Relaxed point defects in SnSr3Nb8O24 (P1)

Each is one defect in a periodic cell, named by the atoms that it adds and removes. Nearby atoms may have rearranged, and its site needn't be the most stable one. Unless it was free, the lattice is the bulk crystal's, which may come from another functional.

Sn in place of one Nb atom (Nb15O48Sn3Sr6, charge -1), loosely relaxed in r2SCAN:
72
Lattice="7.6893 -5.6349 -0.0029 -7.6897 -5.6355 -0.0059 0.0613 0.0587 -11.0369" pbc="T T T"
O -3.503 -3.975 -10.76
O -0.284 -3.967 -10.764
O -0.197 -9.67 -10.745
Sn 2.189 -5.509 -10.686
Sn -5.688 -5.138 -10.725
O 4.151 -4.061 -10.748
O -1.847 -7.616 -9.627
O -1.85 -1.933 -9.583
Nb -3.669 -8.214 -9.464
Nb 0.149 -2.62 -9.456
O 1.985 -8.688 -9.413
Nb 0.106 -8.253 -9.429
Nb 4.055 -8.159 -9.424
O 2.007 -2.983 -9.365
O -4.171 -6.386 -8.709
O 0.451 -6.392 -8.693
O 3.441 -6.352 -8.732
O 0.42 -0.734 -8.691
O -0.371 -9.178 -7.825
O -3.388 -3.559 -7.841
O 4.32 -3.556 -7.847
O -0.362 -3.548 -7.848
O -1.897 -5.818 -7.152
O 5.777 -5.826 -7.155
Nb -0.033 -11.087 -7.115
Nb -3.961 -5.41 -7.103
Nb -0.029 -5.439 -7.115
Nb 3.732 -5.38 -7.054
O -5.751 -4.784 -6.94
O 1.936 -4.765 -6.938
Sr -1.894 -8.23 -5.931
Sr -1.891 -2.586 -5.949
O -4.095 -6.867 -5.826
O 3.584 -6.876 -5.839
O 0.311 -6.845 -5.805
O 0.308 -1.226 -5.808
O -0.249 -10.014 -5.224
O -3.533 -4.381 -5.238
O -0.262 -4.367 -5.228
O 4.13 -4.403 -5.244
Sr 1.945 -8.652 -5.095
Sr 1.949 -3.012 -5.082
O -1.882 -6.462 -4.111
O 5.81 -6.445 -4.124
Nb 3.992 -5.896 -3.901
Nb -3.679 -5.825 -3.944
Nb 0.078 -5.772 -3.925
O -5.726 -5.415 -3.895
O 1.944 -5.382 -3.887
Nb 0.082 -0.163 -3.919
O 3.411 -7.669 -3.269
O -4.223 -7.683 -3.217
O 0.425 -7.676 -3.201
O 0.431 -2.052 -3.205
O -0.398 -10.524 -2.325
O -3.385 -4.876 -2.338
O -0.415 -4.87 -2.319
O 4.278 -4.891 -2.316
O -1.902 -2.526 -1.658
Nb 0.002 -8.622 -1.602
O -1.911 -8.284 -1.635
Sn -3.892 -3.035 -1.573
Nb -0.032 -2.974 -1.575
Nb 3.736 -3.018 -1.589
O 1.924 -3.645 -1.452
O 1.889 -9.353 -1.391
Sr -1.896 -5.869 -0.404
Sr 5.806 -5.85 -0.41
O -4.087 -7.24 -0.294
O 0.289 -7.237 -0.275
O 0.3 -1.585 -0.272
O 3.548 -7.131 -0.233
